Relaxed structures: Fm-3m Pt(111) on Fm-3m YB12(111)

4 cells of Pt(111) on 1 of YB12(111), with [01-1] along [10-1]; the film is strained by −4.9% and −4.9% in the plane and +6.4% along its normal. The learned potential PET-MAD placed the film on the substrate, for up to three pairs of terminations. DFT then relaxed up to 6 Å on each side of the interface, with the rest of the substrate held and the rest of the film rigid, and the same atoms of each slab alone.

The interface (B36Pt24Y3), relaxed in r2SCAN+rVV10:
63
Lattice="5.2946 0 0 -2.6473 4.5853 0 0 0 38.4" pbc="T T F"
B 2.647 0.614 6.545
B 3.446 1.992 6.548
B 1.851 1.995 6.551
Y 5.29 0.004 7.06
B -0.866 2.559 7.76
B 0.867 2.565 7.759
B -0.003 4.062 7.755
B 1.747 0.019 9.21
B 3.543 0.019 9.21
B 0.889 1.506 9.21
B 4.4 1.505 9.211
B 1.789 3.057 9.218
B 3.504 3.057 9.215
B 0 2.028 10.665
B -0.892 3.574 10.666
B 0.891 3.574 10.668
Y 2.647 1.528 11.353
B 0 1.033 12.054
B -1.753 4.069 12.054
B 1.753 4.069 12.054
B 1.789 0 13.515
B 3.506 0 13.515
B -0.894 1.549 13.515
B 0.894 1.549 13.515
B -1.753 3.036 13.515
B 1.753 3.036 13.515
B 0.9 0.511 14.97
B 4.409 0.511 14.967
B 2.655 3.55 14.97
Y 0.006 3.054 15.725
B 1.774 1.011 16.368
B 3.54 1.013 16.371
B 2.658 2.544 16.368
B -0.833 1.521 17.8
B 0.857 1.522 17.798
B -1.741 3.084 17.802
B 1.758 3.083 17.798
B 0.914 4.547 17.801
B -0.894 4.551 17.802
Pt -2.63 4.576 19.149
Pt -1.311 2.281 19.84
Pt 0.017 4.581 19.841
Pt 1.349 2.279 19.854
Pt 1.356 0.744 22.216
Pt 4.021 0.742 22.201
Pt 0.04 3.041 22.248
Pt 2.687 3.049 22.215
Pt -0.122 1.605 24.645
Pt -1.442 3.899 24.633
Pt 1.205 3.902 24.645
Pt 2.524 1.609 24.677
Pt 2.257 0.238 27.068
Pt 4.904 0.238 27.068
Pt 0.933 2.53 27.068
Pt 3.58 2.53 27.068
Pt 0.938 0.998 29.477
Pt 3.586 0.998 29.477
Pt -0.385 3.291 29.477
Pt 2.262 3.291 29.477
Pt -0.388 1.759 31.942
Pt 2.259 1.759 31.942
Pt -1.712 4.052 31.942
Pt 0.936 4.052 31.942

The strained slab of Fm-3m Pt(111) alone (Pt24), relaxed in r2SCAN+rVV10:
24
Lattice="5.2946 0 0 -2.6473 4.5853 0 0 0 25.6" pbc="T T F"
Pt -0.082 1.44 6.74
Pt 2.565 1.44 6.739
Pt -1.406 3.732 6.74
Pt 1.241 3.732 6.739
Pt 0.306 0.134 9.181
Pt 2.954 0.134 9.181
Pt -1.017 2.426 9.181
Pt 1.63 2.426 9.181
Pt -0.431 1.232 11.597
Pt 2.217 1.232 11.597
Pt -1.754 3.525 11.597
Pt 0.893 3.525 11.597
Pt 0.106 0.016 14.023
Pt 2.753 0.016 14.023
Pt -1.218 2.308 14.023
Pt 1.43 2.308 14.023
Pt 1.435 0.776 16.432
Pt 4.082 0.776 16.432
Pt 0.111 3.069 16.432
Pt 2.759 3.069 16.432
Pt 0.108 1.538 18.897
Pt 2.756 1.538 18.897
Pt -1.215 3.83 18.897
Pt 1.432 3.83 18.897

The interface (B36Pt24Y3), relaxed in r2SCAN+rVV10:
63
Lattice="5.2946 0 0 -2.6473 4.5853 0 0 0 40.32" pbc="T T F"
B 0.626 1.36 7.387
B -1.157 4.444 7.387
B 4.184 1.399 7.612
B 3.322 2.916 7.622
B 1.514 2.82 7.681
B 0.552 4.482 7.674
B 0.048 2.038 8.995
B -0.855 3.621 9
B 0.886 3.568 9.115
Y 2.624 1.516 9.765
B 0.009 1.037 10.415
B -1.744 4.088 10.417
B 1.773 4.08 10.458
B 1.789 0 11.887
B 3.506 0 11.887
B -0.894 1.549 11.887
B 0.894 1.549 11.887
B -1.753 3.036 11.887
B 1.753 3.036 11.887
B 0.894 0.516 13.347
B 4.4 0.516 13.347
B 2.647 3.553 13.347
Y 0 3.057 14.048
B 1.747 1.016 14.738
B 3.535 1.016 14.74
B 2.641 2.566 14.736
B -0.865 1.537 16.2
B 0.85 1.54 16.19
B -1.761 3.081 16.203
B 1.742 3.084 16.193
B -0.899 4.573 16.202
B 0.886 4.568 16.203
B 2.646 0.509 17.665
B 1.755 2.043 17.658
B 3.53 2.042 17.665
Y 5.283 0.01 18.258
B -0.886 2.554 19.038
B 0.865 2.557 19.044
B -0.007 4.075 19.039
Pt -0.017 1.529 20.816
Pt -1.327 3.828 20.819
Pt 1.316 3.842 20.814
Pt 2.631 1.544 20.887
Pt 1.889 0.429 23.332
Pt 4.537 0.433 23.259
Pt 3.217 2.73 23.332
Pt 0.575 2.722 23.367
Pt -0.141 1.578 25.763
Pt 2.507 1.58 25.776
Pt -1.463 3.873 25.765
Pt 1.186 3.877 25.768
Pt 1.737 0.47 28.204
Pt 4.385 0.47 28.204
Pt 0.414 2.763 28.204
Pt 3.061 2.763 28.204
Pt -0.911 1.992 30.613
Pt 1.737 1.992 30.613
Pt -2.234 4.285 30.613
Pt 0.413 4.285 30.613
Pt 0.409 1.229 33.078
Pt 3.056 1.229 33.078
Pt -0.915 3.522 33.078
Pt 1.733 3.522 33.078
